Relaxed crystal structures

Ca3NiSn3 (C2/m), relaxed in r2SCAN+rVV10:
{"group": "C2/m", "cell": {"a": 11.171, "b": 4.591, "c": 15, "beta": 110.02}, "sites": [["Ca", "4i", 0.0274, 0, 0.3874], ["Ca", "4i", 0.0948, 0, 0.9171], ["Ca", "4i", 0.2446, 0, 0.2363], ["Ni", "4i", 0.2546, 0, 0.6012], ["Sn", "4i", 0.3468, 0, 0.4587], ["Sn", "4i", 0.3809, 0, 0.9214], ["Sn", "4i", 0.4577, 0, 0.7537]]}

Hf2Sn (Pnma), relaxed in r2SCAN+rVV10:
{"group": "Pnma", "cell": {"a": 5.868, "b": 4.778, "c": 9.097}, "sites": [["Hf", "4c", 0.1162, 0.25, 0.1984], ["Hf", "4c", 0.1486, 0.25, 0.5354], ["Sn", "4c", 0.1663, 0.25, 0.8672]]}

Hf2Sn (P63/mmc), relaxed in r2SCAN+rVV10:
{"group": "P6_3/mmc", "cell": {"a": 4.977, "c": 5.896}, "sites": [["Hf", "2a", 0, 0, 0], ["Hf", "2d", "1/3", "2/3", 0.75], ["Sn", "2c", "1/3", "2/3", 0.25]]}

Ca3NiSn3 (C2/m), relaxed in LDA:
{"group": "C2/m", "cell": {"a": 10.961, "b": 4.498, "c": 14.733, "beta": 109.95}, "sites": [["Ca", "4i", 0.0262, 0, 0.3874], ["Ca", "4i", 0.0942, 0, 0.9168], ["Ca", "4i", 0.2448, 0, 0.2368], ["Ni", "4i", 0.2543, 0, 0.6022], ["Sn", "4i", 0.3464, 0, 0.4592], ["Sn", "4i", 0.3796, 0, 0.9216], ["Sn", "4i", 0.4581, 0, 0.7534]]}
